Relaxed structures from a DFT study of Cr on Si's site in SiC (P63mc)

They can include metastable forms and reference structures, such as a clean host or a free molecule. Learned potentials proposed many of the starting structures, and made any amorphous part.

A periodic cell (C200CrSi199, charge -1, net moment 3 μB), relaxed in r2SCAN:
400
Lattice="15.3894 0 0 -7.6947 13.3276 0 0 0 20.1543" pbc="T T T"
Si -0.002 0 0.001
Si 3.076 0.001 0.018
Si 6.158 0.002 -0.001
Si 9.233 0.001 0
Si 12.312 0 0.001
Si -1.538 2.665 0.001
Si 1.538 2.667 0.002
Si 4.62 2.668 0
Si 7.696 2.666 0
Si 10.773 2.665 0
Si -3.077 5.33 0
Si 0 5.331 0.001
Si 3.079 5.33 0.003
Si 6.158 5.331 0
Si 9.235 5.331 0
Si -4.617 7.995 0
Si -1.54 7.996 0
Si 1.538 7.997 0.002
Si 4.618 7.996 0.002
Si 7.696 7.995 0
Si -3.079 10.66 -0.001
Si -0.002 10.663 0.003
Si 3.078 10.663 0.002
Si 6.157 10.662 0.003
Si 9.234 10.658 0
C 3.074 0.002 1.915
C 6.162 0.004 1.879
C 9.235 0.001 1.887
C 12.31 0 1.888
C 15.383 0.001 1.882
C -1.538 2.665 1.889
C 1.535 2.67 1.882
C 4.627 2.672 1.878
C 7.698 2.667 1.886
C 10.774 2.665 1.888
C -3.077 5.33 1.888
C -0.001 5.332 1.888
C 3.079 5.331 1.891
C 6.159 5.333 1.886
C 9.235 5.33 1.887
C -1.539 7.995 1.887
C 1.538 7.997 1.89
C 4.617 7.996 1.89
C 7.695 7.993 1.886
C 10.773 7.993 1.886
C -3.078 10.655 1.879
C -0.001 10.663 1.89
C 3.077 10.662 1.89
C 6.156 10.661 1.891
C 9.233 10.65 1.878
Si 0.004 1.775 2.522
Si 3.085 1.803 2.53
Si 6.156 1.778 2.519
Si 9.234 1.778 2.52
Si 12.313 1.777 2.521
Si -1.538 4.441 2.521
Si 1.538 4.443 2.523
Si 4.622 4.445 2.526
Si 7.696 4.443 2.52
Si 10.774 4.442 2.52
Si -3.078 7.107 2.52
Si -0.002 7.108 2.521
Si 3.078 7.108 2.522
Si 6.158 7.107 2.521
Si 9.234 7.107 2.52
Si -4.618 9.773 2.519
Si -1.542 9.772 2.524
Si 1.537 9.775 2.522
Si 4.617 9.774 2.522
Si 7.696 9.768 2.526
Si -6.175 12.42 2.53
Si -3.063 12.431 2.523
Si 0 12.442 2.524
Si 3.077 12.441 2.521
Si 6.155 12.44 2.523
C 0.003 1.775 4.417
C 6.161 1.785 4.411
C 9.237 1.779 4.415
C 12.312 1.778 4.416
C 3.098 1.926 4.378
C -1.539 4.442 4.416
C 7.699 4.445 4.415
C 10.774 4.442 4.415
C 1.528 4.463 4.416
C 4.637 4.47 4.418
C -3.078 7.104 4.415
C -0.002 7.11 4.415
C 3.076 7.112 4.416
C 6.156 7.108 4.415
C 9.234 7.104 4.415
C 7.681 9.743 4.418
C -4.621 9.766 4.411
C -1.535 9.759 4.417
C 1.537 9.775 4.416
C 4.613 9.773 4.416
C -6.275 12.347 4.378
C -2.988 12.387 4.378
C 0.015 12.444 4.417
C 3.076 12.44 4.415
C 6.133 12.439 4.416
Cr 3.057 0.012 4.98
Si 6.151 0.003 5.034
Si 9.235 0.001 5.038
Si 12.305 0 5.039
Si -1.533 2.662 5.038
Si 1.547 2.68 5.037
Si 4.618 2.682 5.036
Si 7.694 2.666 5.036
Si 10.774 2.665 5.038
Si -3.077 5.33 5.038
Si -0.003 5.337 5.039
Si 3.082 5.333 5.035
Si 6.161 5.339 5.039
Si 9.235 5.33 5.038
Si -4.618 7.997 5.036
Si -1.539 7.995 5.038
Si 1.537 7.998 5.037
Si 4.617 7.997 5.037
Si 7.69 7.988 5.039
Si -3.083 10.665 5.034
Si -0.005 10.665 5.036
Si 3.075 10.663 5.037
Si 6.156 10.658 5.035
Si 9.22 10.653 5.036
Si 7.686 13.313 5.037
C 6.154 0.004 6.927
C 9.233 0.002 6.929
C 12.307 0.001 6.93
C 15.383 0 6.93
C -1.54 2.666 6.929
C 1.535 2.671 6.93
C 4.62 2.676 6.93
C 7.695 2.667 6.928
C 10.772 2.666 6.929
C -3.078 5.331 6.929
C -0.003 5.334 6.93
C 3.077 5.333 6.928
C 6.159 5.334 6.931
C 9.234 5.331 6.929
C -1.541 7.996 6.929
C 1.537 7.998 6.928
C 4.616 7.997 6.928
C 7.694 7.992 6.931
C 10.771 7.996 6.928
C -3.082 10.662 6.927
C -0.004 10.664 6.927
C 3.075 10.663 6.928
C 6.153 10.662 6.928
C 9.226 10.654 6.93
C 3.069 0.005 6.996
Si 4.602 0.891 7.545
Si -4.626 11.563 7.545
Si 1.541 0.887 7.559
Si 7.689 0.888 7.555
Si 10.77 0.889 7.558
Si 13.85 0.887 7.557
Si 0.001 3.555 7.557
Si 3.078 3.552 7.555
Si 6.153 3.555 7.557
Si 9.232 3.554 7.557
Si 12.312 3.554 7.557
Si -1.54 6.221 7.558
Si 1.538 6.22 7.556
Si 4.617 6.219 7.556
Si 7.695 6.22 7.56
Si 10.772 6.221 7.557
Si -3.081 8.89 7.555
Si -0.004 8.888 7.555
Si 3.076 8.886 7.556
Si 6.156 8.885 7.556
Si 9.231 8.887 7.557
Si -1.547 11.556 7.552
Si 1.535 11.552 7.555
Si 4.616 11.551 7.556
Si 7.696 11.551 7.555
C 1.531 0.893 9.464
C 4.623 0.894 9.459
C 7.695 0.89 9.454
C 10.771 0.889 9.455
C 13.847 0.889 9.455
C -0.002 3.556 9.455
C 3.077 3.554 9.456
C 6.157 3.556 9.456
C 9.234 3.554 9.455
C 12.311 3.555 9.454
C -1.54 6.22 9.455
C 1.538 6.22 9.454
C 4.616 6.22 9.454
C 7.695 6.219 9.457
C 10.772 6.219 9.455
C -3.079 8.884 9.454
C -0.001 8.886 9.454
C 3.077 8.886 9.453
C 6.155 8.885 9.454
C 9.232 8.883 9.456
C -4.619 11.543 9.459
C -1.542 11.552 9.453
C 1.537 11.551 9.454
C 4.616 11.551 9.454
C 7.694 11.551 9.456
Si -0.001 0.002 10.077
Si 3.078 0 10.066
Si 6.153 0.003 10.075
Si 9.232 0.001 10.075
Si 12.311 0.001 10.075
Si -1.539 2.666 10.075
Si 1.537 2.666 10.077
Si 4.618 2.664 10.075
Si 7.694 2.666 10.075
Si 10.772 2.666 10.076
Si -3.079 5.331 10.076
Si -0.001 5.331 10.075
Si 3.077 5.33 10.075
Si 6.156 5.331 10.076
Si 9.234 5.331 10.076
Si -4.618 7.997 10.075
Si -1.541 7.998 10.075
Si 1.537 7.997 10.075
Si 4.616 7.997 10.075
Si 7.695 7.997 10.076
Si -6.154 10.662 10.075
Si -3.082 10.663 10.075
Si -0.004 10.664 10.074
Si 3.076 10.663 10.075
Si 6.157 10.663 10.075
C 3.077 0 11.964
C 6.156 0 11.968
C 9.233 0 11.966
C 12.311 0 11.967
C 15.387 0 11.969
C -1.539 2.666 11.967
C 1.538 2.668 11.969
C 4.616 2.667 11.968
C 7.694 2.666 11.967
C 10.772 2.666 11.966
C -3.078 5.331 11.966
C 0 5.332 11.967
C 3.077 5.332 11.967
C 6.155 5.332 11.967
C 9.233 5.331 11.967
C -4.617 7.997 11.967
C -1.539 7.997 11.966
C 1.538 7.997 11.966
C 4.616 7.997 11.966
C 7.694 7.997 11.967
C -3.078 10.662 11.968
C -0.001 10.663 11.966
C 3.077 10.662 11.966
C 6.155 10.662 11.967
C 9.232 10.662 11.968
Si 0 1.777 12.596
Si 3.078 1.776 12.595
Si 6.154 1.777 12.596
Si 9.233 1.777 12.596
Si 12.311 1.777 12.596
Si -1.539 4.443 12.596
Si 1.539 4.443 12.597
Si 4.616 4.443 12.597
Si 7.694 4.443 12.596
Si 10.772 4.443 12.596
Si -3.078 7.109 12.596
Si -0.001 7.109 12.596
Si 3.077 7.108 12.596
Si 6.155 7.109 12.596
Si 9.233 7.109 12.596
Si -4.617 9.775 12.596
Si -1.54 9.775 12.596
Si 1.538 9.774 12.595
Si 4.616 9.774 12.596
Si 7.694 9.774 12.597
Si -6.155 12.44 12.595
Si -3.079 12.44 12.595
Si -0.001 12.44 12.596
Si 3.077 12.439 12.596
Si 6.155 12.439 12.597
C 0 1.777 14.493
C 3.078 1.777 14.493
C 6.156 1.777 14.492
C 9.234 1.777 14.492
C 12.311 1.777 14.492
C -1.539 4.443 14.492
C 1.539 4.443 14.493
C 4.616 4.443 14.493
C 7.694 4.443 14.492
C 10.773 4.443 14.492
C -3.078 7.108 14.492
C 0 7.109 14.492
C 3.077 7.109 14.492
C 6.155 7.109 14.492
C 9.233 7.108 14.492
C -4.617 9.774 14.492
C -1.539 9.774 14.493
C 1.539 9.774 14.492
C 4.616 9.774 14.492
C 7.694 9.774 14.493
C -6.156 12.439 14.493
C -3.078 12.44 14.492
C 0 12.439 14.493
C 3.077 12.439 14.492
C 6.155 12.439 14.493
Si 0 0 15.116
Si 3.078 0 15.116
Si 6.155 0 15.116
Si 9.233 0 15.115
Si 12.311 0 15.115
Si -1.539 2.666 15.115
Si 1.539 2.665 15.116
Si 4.616 2.665 15.116
Si 7.694 2.666 15.114
Si 10.773 2.665 15.115
Si -3.078 5.331 15.115
Si 0 5.332 15.115
Si 3.078 5.332 15.116
Si 6.155 5.332 15.115
Si 9.233 5.331 15.114
Si -4.617 7.997 15.114
Si -1.539 7.997 15.115
Si 1.539 7.997 15.116
Si 4.616 7.997 15.116
Si 7.694 7.997 15.115
Si -6.156 10.663 15.116
Si -3.079 10.663 15.116
Si 0 10.662 15.116
Si 3.077 10.662 15.116
Si 6.155 10.662 15.116
C 0 0 17.005
C 3.078 0 17.005
C 6.155 0 17.005
C 9.234 0 17.004
C 12.311 0 17.004
C -1.539 2.666 17.003
C 1.539 2.665 17.005
C 4.617 2.665 17.005
C 7.695 2.666 17.002
C 10.773 2.665 17.003
C -3.078 5.331 17.004
C 0 5.332 17.004
C 3.078 5.332 17.005
C 6.156 5.332 17.003
C 9.234 5.331 17.003
C -4.617 7.996 17.002
C -1.539 7.997 17.004
C 1.539 7.997 17.005
C 4.617 7.997 17.005
C 7.694 7.996 17.003
C -6.156 10.662 17.005
C -3.079 10.662 17.005
C 0 10.662 17.004
C 3.078 10.662 17.005
C 6.155 10.662 17.005
Si 1.54 0.888 17.639
Si 4.615 0.888 17.639
Si 7.695 0.889 17.634
Si 10.773 0.889 17.635
Si 13.85 0.889 17.635
Si 0 3.554 17.635
Si 3.078 3.554 17.637
Si 6.157 3.554 17.634
Si 9.234 3.554 17.635
Si 12.312 3.554 17.635
Si -1.539 6.22 17.635
Si 1.539 6.22 17.637
Si 4.617 6.22 17.636
Si 7.695 6.219 17.635
Si 10.773 6.219 17.635
Si -3.078 8.885 17.634
Si 0 8.885 17.636
Si 3.078 8.885 17.637
Si 6.156 8.885 17.636
Si 9.234 8.884 17.634
Si -4.617 11.552 17.639
Si -1.539 11.551 17.636
Si 1.539 11.551 17.636
Si 4.617 11.551 17.637
Si 7.695 11.55 17.637
C 1.539 0.888 19.534
C 4.615 0.888 19.533
C 7.697 0.89 19.527
C 10.773 0.889 19.529
C 13.849 0.889 19.528
C -0.001 3.555 19.528
C 3.079 3.555 19.53
C 6.159 3.555 19.526
C 9.235 3.554 19.529
C 12.312 3.554 19.53
C -1.539 6.219 19.529
C 1.539 6.22 19.531
C 4.617 6.22 19.531
C 7.696 6.219 19.528
C 10.773 6.218 19.529
C -3.078 8.883 19.527
C 0 8.885 19.531
C 3.078 8.885 19.531
C 6.156 8.885 19.531
C 9.234 8.882 19.526
C 7.694 11.55 19.53
C -4.617 11.552 19.533
C -1.539 11.551 19.529
C 1.539 11.551 19.531
C 4.617 11.55 19.531
